Relaxed structures from a DFT study of these cases:
- an O vacancy near the interface of amorphous HfO2 on amorphous InGaZn4O7
- an O vacancy with added H and F near the interface of amorphous HfO2 on amorphous InGaZn4O7

They can include metastable forms and reference structures, such as a clean host or a free molecule. Learned potentials proposed many of the starting structures, and made any amorphous part.

A periodic cell (FGa11HHf40In11O156Zn44, charge +1, net moment 1 μB), relaxed in r2SCAN:
264
Lattice="11 0 0 0 11 0 0 0 26.5684" pbc="T T T"
O 4.401 8.624 0.076
O 2.969 6.459 0.618
O 10.95 7.133 0.558
In 1.476 2.554 0.852
O 6.763 8.974 0.907
O 9.7 9.505 0.893
Zn 0.104 10.826 1.05
Zn 7.33 7.119 1.118
O 1.887 10.007 1.191
O 6.165 5.566 1.314
Zn 2.867 8.38 1.392
Zn 5.888 1.811 1.456
O 1.287 4.509 1.465
O 5.187 10.986 1.515
In 7.966 10.514 1.608
O 10.838 1.592 2.012
Zn 4.402 5.989 1.961
Zn 3.317 0.065 2.067
Zn 10.136 7.916 2.19
O 7.768 1.449 2.318
O 2.61 1.845 2.457
Zn 5.521 9.132 2.502
O 5.355 3.275 2.569
O 8.878 4.129 2.654
Zn 6.903 4.368 2.691
Ga 9.272 2.367 2.772
O 8.393 7.255 2.787
O 4.199 7.802 2.82
Zn 1.432 5.171 3.229
O 3.416 5.416 3.594
O 0.07 6.492 3.64
O 7.018 9.944 3.58
Zn 0.958 1.826 3.702
In 3.702 3.21 3.74
O 10.243 9.161 3.897
O 3.944 10.556 3.934
In 9.015 5.699 4.116
Zn 5.739 0.227 4.35
O 1.683 3.51 4.426
O 9.922 1.859 4.505
O 2.153 8.332 4.507
Zn 8.178 8.683 4.474
O 7.07 4.855 4.616
Ga 3.592 7.046 4.559
Zn 10.103 10.924 4.702
Ga 0.373 7.933 4.758
O 1.234 0.275 5.049
O 4.996 2.038 5.007
Ga 2.703 10.009 5.11
Zn 6.34 3.335 5.456
O 8.243 7.174 5.674
O 5.027 7.363 5.659
Zn 1.012 4.659 5.913
O 10.019 4.931 5.852
Zn 9.518 3.043 6.093
Zn 6.495 6.118 6.071
O 8.851 10.335 6.073
O 2.337 6.062 6.26
O 5.959 10.821 6.36
Ga 1.139 1.322 6.602
O 0.063 7.901 6.563
Zn 4.634 1.29 6.742
O 7.731 2.373 6.721
Zn 5.336 8.957 6.696
O 3.251 9.451 6.82
Ga 7.652 0.456 6.897
O 0.415 2.959 6.915
O 5.329 4.48 6.87
In 9.449 6.525 7.312
Zn 10.154 9.514 7.339
O 2.81 1.096 7.358
Zn 3.675 5.258 7.444
Zn 1.932 7.599 7.551
O 0.058 0.251 7.663
O 7.638 5.449 7.955
O 6.326 8.295 8.3
In 6.575 3.585 8.385
Ga 2.618 10.411 8.374
O 5.174 1.988 8.502
O 7.667 0.211 8.721
Zn 0.597 3.837 8.7
O 10.701 5.553 8.724
O 3.453 6.848 8.837
O 9.396 8.356 8.76
O 1.436 9.048 8.838
O 2.563 4.088 8.876
Zn 3.276 2.306 9.18
Ga 0.165 0.884 9.39
Zn 4.611 8.312 9.371
Zn 5.749 0.455 9.5
O 4.166 10.216 9.5
In 6.718 6.381 9.555
O 1.976 0.735 9.77
O 10.599 2.551 9.795
In 7.692 9.279 9.758
O 5.313 4.83 10.04
In 10.918 8.92 10.32
Zn 8.274 1.318 10.405
O 7.333 3.047 10.416
In 3.246 5.439 10.415
O 10.037 10.88 10.403
Ga 10.282 5.869 10.458
O 6.04 7.918 10.795
O 8.42 6.074 10.865
O 3.982 2.013 11.083
O 0.502 7.082 11.114
O 6.864 10.98 11.074
Zn 5.519 3.302 11.338
In 3.221 10.912 11.37
O 8.878 8.856 11.515
Zn 8.4 4.202 11.593
Zn 10.762 2.557 11.743
O 10.401 4.486 11.708
O 1.521 9.735 11.915
O 2.229 4.542 12.096
O 3.705 6.716 12.142
Zn 2.075 7.886 12.177
Zn 2.663 2.654 12.345
Zn 9.294 10.612 12.261
O 9.056 1.59 12.41
O 4.45 9.482 12.386
Zn 8.344 7.3 12.504
Ga 5.171 7.793 12.454
Zn 5.981 10.8 12.709
O 1.016 1.712 12.95
Zn 0.525 5.404 13.068
O 5.162 3.954 13.197
O 4.401 0.734 13.504
O 8.191 4.153 13.545
O 6.579 7.107 13.454
Zn 3.473 5.104 13.565
Zn 0.985 10.758 13.661
O 1.404 7.061 13.795
O 9.578 6.63 13.865
O 10.147 9.919 13.886
Ga 8.589 2.421 14.028
Zn 6.478 5.098 13.967
F 6.772 1.84 14.144
Zn 10.77 8.072 14.346
O 6.901 9.967 14.342
O 2.939 2.938 14.352
Zn 3.945 10.037 14.353
O 10.873 4.183 14.609
Hf 4.804 2.33 14.805
O 4.493 8.149 14.77
O 2.131 9.595 14.835
Hf 1.06 2.577 15.004
H 6.489 10.587 14.972
O 9.588 1.597 15.314
Hf 9.26 5.245 15.327
O 3.07 5.649 15.409
Hf 2.559 7.607 15.476
Hf 8.886 10.298 15.48
O 1.089 0.729 15.57
O 7.244 5.878 15.62
Hf 6.432 7.802 15.599
O 8.421 8.393 15.986
O 5.091 3.904 16.072
O 8.182 3.691 16.19
O 0.642 7.847 16.188
O 4.869 0.975 16.254
O 7.604 0.493 16.499
O 10.323 9.938 16.713
O 1.812 3.268 16.765
Hf 1.395 10.247 16.93
O 5.408 6.661 17.045
O 5.881 9.189 17.011
O 9.74 6.001 17.099
Hf 3.347 4.632 17.174
O 2.934 8.822 17.173
Hf 8.748 2.078 17.352
Hf 6.615 4.75 17.413
Hf 10.196 7.939 17.583
Hf 5.904 0.162 17.736
O 2.001 0.698 18.105
O 10.247 3.499 18.116
O 2.94 6.296 18.249
Hf 4.49 8.024 18.217
O 10.246 1.002 18.303
O 7.305 3.023 18.415
Hf 0.938 2.3 18.524
O 4.895 4.346 18.519
O 0.477 9.291 18.709
O 7.689 5.909 18.768
O 8.766 8.731 18.882
O 7.619 0.501 18.952
O 4.759 9.966 19.004
O 2.343 3.858 19.148
Hf 9.566 5.125 19.206
O 0.167 6.706 19.158
O 5.167 1.566 19.272
Hf 9.389 10.646 19.632
O 5.633 7.476 19.837
Hf 4.22 3.294 20.115
Hf 1.813 5.704 20.071
Hf 7.681 7.71 20.269
Hf 7.253 2.094 20.422
O 0.707 2.041 20.521
O 8.681 3.717 20.487
Hf 1.18 8.924 20.506
Hf 4.425 0.059 20.618
O 2.76 7.593 20.593
O 10.989 4.695 20.736
O 2.462 10.426 20.66
O 9.044 1.207 20.867
O 9.009 6.453 20.942
O 5.908 3.523 21.129
O 10.91 10.437 21.082
O 3.406 1.752 21.249
O 3.51 4.987 21.201
O 8.386 9.568 21.267
O 6.248 0.546 21.436
Hf 10.113 2.803 21.582
Hf 4.716 7.435 21.694
Hf 1.636 0.832 21.94
O 4.762 9.497 21.907
O 6.754 8.008 22.141
O 10.988 8.017 22.05
O 1.4 5.954 22.314
Hf 10.197 5.947 22.509
O 5.729 5.936 22.634
O 7.769 2.552 22.681
Hf 6.671 10.047 22.716
O 1.668 3.16 22.893
Hf 9.961 9.915 22.903
O 10.843 1.19 22.974
Hf 6.523 4.127 23.025
O 1.584 9.743 23.044
Hf 2.872 4.618 23.131
O 10.289 3.995 23.223
O 8.263 5.521 23.446
O 3.581 7.39 23.37
Hf 1.547 7.714 23.493
O 4.593 3.518 23.636
O 8.33 10.928 23.561
O 8.871 8.302 23.778
O 2.39 0.975 23.862
Hf 7.129 7.12 24.11
O 5.738 0.63 24.233
Hf 0.503 2.476 24.544
O 10.941 6.745 24.478
O 6.115 8.933 24.487
Hf 7.739 1.53 24.661
O 2.429 5.71 24.797
O 10.775 9.735 24.81
Hf 4.079 1.907 24.876
Zn 9.13 4.177 24.931
O 7.189 3.61 24.999
O 9.53 2.128 25.125
Hf 1.863 10.429 25.133
O 5.62 6.121 25.233
O 2.115 8.39 25.32
Hf 3.923 7.15 25.454
O 2.392 2.976 25.56
O 10.973 4.141 25.746
Hf 9.85 8.135 25.675
O 3.7 0.069 25.809
O 8.19 7.034 25.916
O 0.806 0.941 26.065
Hf 5.586 10.201 26.062
O 7.313 0.387 26.31
Zn 5.918 4.418 26.295
O 5.121 2.623 26.392
Hf 1.097 5.674 26.399

A periodic cell (FGa11HHf40In11O156Zn44, charge +1, net moment 1 μB), relaxed in r2SCAN:
264
Lattice="11 0 0 0 11 0 0 0 26.5684" pbc="T T T"
O 4.413 8.617 0.129
O 2.977 6.47 0.638
O 10.964 7.119 0.565
In 1.458 2.534 0.851
O 6.788 8.975 0.912
O 9.719 9.498 0.882
Zn 0.146 10.799 1.044
Zn 7.34 7.111 1.118
O 6.175 5.552 1.314
Zn 5.892 1.806 1.446
Zn 2.865 8.372 1.407
O 1.88 9.982 1.389
O 1.302 4.497 1.482
O 5.174 10.986 1.522
In 7.992 10.521 1.591
O 10.839 1.582 2.023
Zn 4.415 5.995 1.962
Zn 3.321 0.069 2.132
Zn 10.156 7.92 2.188
O 7.781 1.451 2.312
O 2.606 1.86 2.481
Zn 5.542 9.15 2.487
O 5.36 3.262 2.579
O 8.874 4.13 2.695
Zn 6.899 4.368 2.707
Ga 9.281 2.368 2.78
O 8.409 7.265 2.797
O 4.24 7.81 2.845
Zn 1.449 5.181 3.238
O 3.432 5.439 3.624
O 7.032 9.965 3.585
Zn 0.966 1.843 3.714
In 3.706 3.221 3.748
O 0.086 6.499 3.668
O 10.254 9.17 3.913
O 3.962 10.578 3.994
In 9.009 5.717 4.136
Zn 5.756 0.233 4.379
O 9.936 1.875 4.519
O 1.692 3.527 4.457
Ga 3.639 7.091 4.549
Zn 8.191 8.696 4.466
O 7.049 4.891 4.634
O 2.178 8.347 4.572
Zn 10.122 10.937 4.706
Ga 0.39 7.945 4.776
O 5.001 2.062 5.036
O 1.246 0.3 5.091
Ga 2.715 10.035 5.161
Zn 6.335 3.368 5.484
O 8.23 7.204 5.693
O 5.016 7.387 5.726
Zn 0.994 4.679 5.936
O 9.996 4.956 5.88
Zn 9.519 3.062 6.104
Zn 6.49 6.143 6.114
O 8.866 10.385 6.085
O 2.293 6.07 6.333
O 5.971 10.849 6.392
Ga 1.144 1.356 6.637
O 0.047 7.932 6.576
O 7.727 2.424 6.731
Zn 4.637 1.317 6.77
Zn 5.329 8.989 6.759
Ga 7.666 0.507 6.907
O 0.407 2.988 6.947
O 5.317 4.499 6.901
O 3.272 9.516 6.878
In 9.422 6.566 7.337
Zn 10.167 9.558 7.35
O 2.813 1.15 7.404
Zn 3.664 5.287 7.463
Zn 1.915 7.614 7.585
O 0.068 0.288 7.703
O 7.579 5.536 8.018
In 6.548 3.652 8.444
O 6.312 8.344 8.38
Ga 2.607 10.454 8.438
O 5.182 2.019 8.533
O 7.691 0.269 8.717
Zn 0.59 3.894 8.734
O 10.657 5.591 8.746
O 9.402 8.4 8.765
O 1.429 9.07 8.848
O 2.556 4.14 8.899
O 3.476 6.892 8.86
Zn 3.259 2.348 9.198
Ga 0.163 0.942 9.428
Zn 5.751 0.471 9.507
Zn 4.588 8.363 9.47
O 4.149 10.26 9.578
In 6.667 6.463 9.656
O 1.964 0.757 9.81
O 10.591 2.606 9.817
In 7.725 9.329 9.768
O 5.32 4.857 10.081
In 10.929 8.974 10.345
O 7.329 3.082 10.44
In 3.271 5.495 10.437
O 10.042 10.931 10.436
Zn 8.227 1.324 10.471
Ga 10.241 5.935 10.478
O 8.386 6.14 10.895
O 5.965 8.016 10.907
O 6.875 10.914 11.011
O 3.902 2.108 11.087
O 0.489 7.124 11.112
Zn 5.508 3.253 11.387
O 8.918 8.894 11.521
In 3.255 10.989 11.462
Zn 8.361 4.275 11.633
O 10.378 4.556 11.715
Zn 10.595 2.613 11.776
O 1.543 9.773 11.917
O 2.242 4.616 12.076
O 3.681 6.851 12.119
Zn 2.039 7.935 12.192
Zn 2.519 2.698 12.329
Zn 9.413 10.637 12.318
O 8.935 1.576 12.461
Zn 8.306 7.399 12.563
Ga 5.103 7.923 12.634
O 4.611 9.772 12.636
Zn 6.446 10.529 12.803
F 5.804 1.46 12.991
O 0.862 1.84 12.971
Zn 0.536 5.452 13.066
O 5.132 3.995 13.208
O 6.547 7.026 13.421
O 3.346 0.794 13.544
O 8.23 4.195 13.567
Zn 3.464 5.122 13.562
Zn 1.135 10.811 13.724
O 1.43 7.084 13.804
O 9.556 6.733 13.9
O 10.234 9.965 13.925
Zn 6.498 5.088 13.954
Ga 8.387 2.408 14.094
O 2.866 2.996 14.329
O 7.177 9.591 14.271
Zn 10.828 8.116 14.362
Hf 4.735 2.273 14.619
H 7.009 2.042 14.738
O 10.961 4.38 14.655
O 4.535 8.144 14.699
Zn 4.088 10.168 14.658
O 2.209 9.572 14.901
Hf 0.882 2.583 15.007
O 9.748 1.901 15.294
Hf 9.303 5.322 15.359
O 3.121 5.633 15.396
Hf 8.795 10.152 15.433
Hf 2.589 7.595 15.497
Hf 6.498 7.796 15.541
O 1.113 0.731 15.583
O 7.243 5.87 15.613
O 4.904 0.63 15.848
O 5.036 3.674 16.036
O 8.486 8.282 16.132
O 0.69 7.797 16.209
O 8.249 3.817 16.286
O 7.727 0.489 16.482
O 10.346 9.899 16.638
O 1.774 3.243 16.748
Hf 1.396 10.235 16.912
O 5.391 6.611 17
O 5.932 9.133 16.985
Hf 3.341 4.545 17.119
O 9.817 6.001 17.185
O 2.959 8.776 17.203
Hf 8.84 2.116 17.264
Hf 6.62 4.711 17.389
Hf 5.945 0.094 17.623
Hf 10.202 7.97 17.565
O 2.033 0.681 18.096
O 10.287 3.489 18.136
O 2.952 6.216 18.224
Hf 4.511 7.943 18.211
O 10.244 0.985 18.281
O 7.282 2.86 18.331
Hf 0.957 2.268 18.53
O 4.888 4.274 18.475
O 7.667 5.781 18.744
O 0.407 9.378 18.695
O 8.785 8.667 18.917
O 4.793 9.924 18.917
O 7.545 0.287 18.965
O 2.346 3.801 19.149
O 5.133 1.503 19.169
Hf 9.559 5.099 19.208
O 0.286 6.847 19.293
Hf 9.407 10.597 19.577
O 5.677 7.448 19.835
Hf 1.865 5.676 20.043
Hf 4.221 3.234 20.078
Hf 7.232 1.994 20.314
Hf 7.692 7.724 20.324
O 8.658 3.647 20.408
Hf 1.127 8.788 20.432
O 0.672 2.002 20.531
O 2.817 7.562 20.536
Hf 4.391 10.988 20.524
O 2.437 10.318 20.585
O 10.974 4.679 20.735
O 9.017 1.136 20.817
O 9.003 6.411 20.928
O 5.921 3.424 21.095
O 10.913 10.357 21.074
O 3.366 1.677 21.168
O 3.566 4.977 21.16
O 8.386 9.527 21.282
O 6.191 0.523 21.406
Hf 10.045 2.744 21.575
Hf 4.715 7.399 21.673
Hf 1.618 0.725 21.866
O 4.735 9.461 21.868
O 10.971 7.989 22.08
O 6.732 8.005 22.176
O 1.434 5.965 22.292
Hf 10.241 5.899 22.468
O 5.754 5.888 22.618
O 7.864 2.53 22.664
Hf 6.595 10.065 22.735
O 10.858 1.161 22.949
Hf 9.912 9.877 22.87
O 1.754 3.25 22.953
Hf 6.566 4.077 22.968
O 1.658 9.716 23.023
Hf 2.969 4.682 23.124
O 10.322 3.95 23.205
O 8.292 5.499 23.428
O 3.583 7.316 23.353
Hf 1.544 7.704 23.498
O 4.642 3.49 23.622
O 8.303 10.9 23.553
O 2.376 0.994 23.804
O 8.852 8.282 23.8
Hf 7.131 7.085 24.102
O 5.746 0.588 24.214
Hf 0.56 2.471 24.496
O 10.962 6.713 24.492
O 6.057 8.89 24.506
Hf 7.773 1.517 24.659
O 2.463 5.699 24.832
O 10.801 9.677 24.758
Hf 4.077 1.901 24.858
Zn 9.162 4.15 24.901
O 7.207 3.591 24.965
Hf 1.864 10.432 25.042
O 9.562 2.103 25.104
O 5.617 6.108 25.239
O 2.159 8.407 25.311
Hf 3.939 7.166 25.461
O 2.421 2.923 25.597
O 0.009 4.106 25.749
Hf 9.857 8.105 25.663
O 3.691 0.04 25.768
O 8.196 7.003 25.921
O 0.825 0.899 26.054
Hf 5.579 10.189 26.064
O 7.308 0.383 26.309
Zn 5.935 4.405 26.265
O 5.149 2.601 26.37
Hf 1.11 5.656 26.404

A periodic cell (FGa11HHf40In11O156Zn44, charge +2), relaxed in r2SCAN:
264
Lattice="11 0 0 0 11 0 0 0 26.5684" pbc="T T T"
O 4.405 8.599 0.113
O 2.966 6.454 0.633
O 10.958 7.116 0.559
In 1.51 2.511 0.85
O 6.779 8.967 0.914
O 9.722 9.496 0.88
Zn 0.16 10.789 1.049
Zn 7.34 7.107 1.116
O 6.176 5.55 1.315
Zn 2.866 8.361 1.413
O 1.875 9.965 1.436
Zn 5.893 1.794 1.452
O 1.312 4.473 1.474
O 5.179 10.973 1.535
In 7.99 10.514 1.585
O 10.871 1.574 2.013
Zn 4.418 5.993 1.962
Zn 3.33 0.042 2.159
Zn 10.17 7.923 2.186
O 7.798 1.444 2.303
O 2.634 1.844 2.485
Zn 5.545 9.138 2.505
O 5.389 3.251 2.591
O 8.902 4.122 2.661
Zn 6.929 4.357 2.686
Ga 9.306 2.358 2.755
O 8.423 7.25 2.786
O 4.236 7.8 2.844
Zn 1.459 5.164 3.23
O 3.44 5.424 3.614
O 7.048 9.952 3.586
Zn 0.981 1.825 3.717
In 3.726 3.213 3.747
O 0.105 6.497 3.656
O 10.252 9.161 3.92
O 3.982 10.561 4.019
In 9.048 5.693 4.112
Zn 5.781 0.226 4.381
O 1.71 3.512 4.449
Zn 8.198 8.655 4.426
O 9.948 1.865 4.502
O 7.095 4.865 4.617
Ga 3.632 7.069 4.556
O 2.185 8.339 4.573
Zn 10.117 10.93 4.707
Ga 0.399 7.941 4.774
O 5.019 2.049 5.034
O 1.256 0.285 5.101
Ga 2.723 10.019 5.175
Zn 6.355 3.352 5.456
O 8.262 7.184 5.675
O 5.038 7.378 5.698
Zn 1.032 4.658 5.931
O 10.038 4.938 5.861
Zn 9.544 3.046 6.087
Zn 6.516 6.135 6.062
O 8.899 10.405 6.127
O 2.333 6.065 6.305
O 5.994 10.84 6.396
O 0.075 7.927 6.583
Ga 1.164 1.326 6.653
O 7.754 2.408 6.743
Zn 5.353 8.981 6.719
Zn 4.648 1.296 6.761
Ga 7.676 0.494 6.942
O 0.425 2.961 6.944
O 5.361 4.509 6.876
O 3.272 9.478 6.894
In 9.468 6.545 7.307
O 2.836 1.121 7.419
Zn 3.701 5.278 7.443
Zn 10.18 9.545 7.36
Zn 1.958 7.618 7.571
O 0.134 0.243 7.75
O 7.654 5.488 7.98
O 6.346 8.332 8.329
In 6.603 3.621 8.39
O 5.213 2.023 8.501
Ga 2.633 10.433 8.465
Zn 0.616 3.869 8.723
O 10.708 5.583 8.729
O 7.686 0.256 8.767
O 3.502 6.862 8.848
O 9.41 8.391 8.785
O 2.584 4.116 8.873
O 1.476 9.032 8.899
Zn 3.291 2.329 9.192
Zn 4.617 8.344 9.403
Zn 5.75 0.516 9.546
Ga 0.229 0.917 9.466
In 6.718 6.439 9.563
O 4.2 10.24 9.575
O 10.649 2.582 9.839
In 7.704 9.329 9.769
O 2.029 0.743 9.852
O 5.353 4.864 10.046
In 10.925 8.957 10.333
O 7.361 3.072 10.408
In 3.287 5.447 10.417
Ga 10.248 5.919 10.446
Zn 8.279 1.333 10.494
O 10.082 10.923 10.47
O 6.04 7.968 10.828
O 8.404 6.13 10.867
O 6.848 0.028 11.103
O 4.007 2.1 11.055
O 0.456 7.119 11.157
Zn 5.541 3.31 11.32
O 8.861 8.928 11.536
In 3.366 10.967 11.496
Zn 8.39 4.252 11.59
O 10.389 4.537 11.691
Zn 10.708 2.602 11.793
O 1.605 9.78 11.924
O 2.252 4.548 12.06
O 3.675 6.788 12.097
Zn 2.077 7.937 12.16
Zn 9.397 10.65 12.331
Zn 2.654 2.618 12.396
O 9.024 1.605 12.497
Zn 8.278 7.377 12.514
Ga 5.14 7.823 12.495
O 4.656 9.603 12.552
Zn 6.439 10.412 12.804
O 0.945 1.774 13.026
Zn 0.574 5.494 12.963
O 5.117 3.903 13.186
O 3.844 0.867 13.45
O 6.514 6.986 13.409
O 8.17 4.167 13.512
Zn 3.41 5.056 13.603
Zn 1.091 10.765 13.641
O 1.423 7.109 13.782
Zn 6.436 5.054 13.936
O 9.506 6.74 13.88
O 10.227 9.96 13.944
F 6.688 1.775 14.05
Ga 8.518 2.455 14.142
O 7.162 9.554 14.296
O 2.828 3.097 14.405
Zn 10.802 8.088 14.367
O 10.915 4.41 14.551
Zn 4.078 10.183 14.551
Hf 4.699 2.307 14.694
O 4.511 8.181 14.777
O 2.167 9.639 14.9
Hf 0.874 2.741 14.985
O 9.849 1.818 15.302
Hf 9.21 5.307 15.277
O 3.093 5.682 15.423
Hf 8.789 10.134 15.449
Hf 2.591 7.638 15.452
Hf 6.463 7.804 15.536
O 1.33 0.809 15.629
O 7.2 5.844 15.598
H 2.289 0.941 15.751
O 4.756 0.739 16.026
O 8.164 3.615 16.05
O 5.021 3.77 16.068
O 8.472 8.269 16.139
O 0.671 7.821 16.213
O 7.668 0.549 16.351
O 10.339 9.911 16.674
O 1.713 3.291 16.768
O 5.388 6.63 17.014
O 5.94 9.156 16.994
Hf 1.365 10.123 17.019
O 9.724 5.939 17.078
Hf 3.308 4.613 17.16
O 2.935 8.772 17.21
Hf 8.786 2.066 17.315
Hf 6.584 4.73 17.381
Hf 5.905 0.122 17.609
Hf 10.167 7.884 17.564
O 1.99 0.657 18.101
O 10.225 3.465 18.119
Hf 4.518 7.969 18.207
O 10.259 0.96 18.281
O 7.32 3.007 18.342
O 2.946 6.258 18.288
Hf 0.921 2.273 18.528
O 4.882 4.338 18.489
O 7.663 5.857 18.73
O 0.47 9.228 18.731
O 7.615 0.462 18.837
O 8.783 8.692 18.904
O 4.78 9.965 18.924
O 2.325 3.828 19.142
O 0.139 6.628 19.142
O 5.17 1.553 19.182
Hf 9.534 5.094 19.2
Hf 9.376 10.611 19.601
O 5.63 7.459 19.839
Hf 4.212 3.29 20.089
Hf 1.791 5.677 20.069
Hf 7.222 2.06 20.333
Hf 7.671 7.711 20.293
Hf 4.416 0.045 20.54
O 0.647 2.038 20.521
O 8.634 3.68 20.459
O 2.735 7.563 20.618
Hf 1.181 8.913 20.551
O 2.449 10.427 20.618
O 8.992 1.168 20.82
O 10.935 4.667 20.767
O 8.971 6.42 20.939
O 5.906 3.474 21.108
O 10.88 10.421 21.068
O 3.388 1.742 21.168
O 3.506 4.959 21.195
O 8.355 9.551 21.256
O 6.224 0.538 21.388
Hf 10.027 2.768 21.6
Hf 4.7 7.413 21.695
Hf 1.625 0.842 21.894
O 4.738 9.487 21.856
O 10.965 7.978 22.052
O 6.726 8.009 22.159
O 1.391 5.919 22.318
Hf 10.188 5.909 22.492
O 5.738 5.908 22.619
O 7.824 2.544 22.676
Hf 6.614 10.057 22.714
O 1.68 3.137 22.899
Hf 9.924 9.892 22.884
O 10.843 1.159 22.979
Hf 6.533 4.098 22.997
O 1.595 9.692 22.971
Hf 2.879 4.599 23.134
O 10.284 3.957 23.24
O 8.261 5.502 23.445
O 3.575 7.348 23.368
Hf 1.532 7.673 23.493
O 8.303 10.909 23.548
O 4.601 3.492 23.625
O 2.454 0.939 23.783
O 8.854 8.288 23.783
Hf 7.118 7.104 24.106
O 5.73 0.61 24.213
Hf 0.488 2.473 24.541
O 10.937 6.719 24.485
O 6.073 8.914 24.492
Hf 7.743 1.514 24.66
O 2.426 5.693 24.811
O 10.791 9.694 24.765
Hf 4.086 1.882 24.866
Zn 9.118 4.166 24.937
O 7.179 3.587 24.984
Hf 1.865 10.423 25.015
O 9.527 2.099 25.144
O 5.612 6.109 25.235
O 2.14 8.407 25.298
O 2.384 2.938 25.544
Hf 3.919 7.144 25.46
Hf 9.852 8.112 25.665
O 3.677 0.035 25.799
O 10.963 4.12 25.76
O 8.19 7.016 25.914
O 0.836 0.89 26.042
Hf 5.566 10.178 26.074
O 7.288 0.378 26.308
Zn 5.913 4.404 26.283
O 5.113 2.607 26.395
Hf 1.096 5.644 26.413
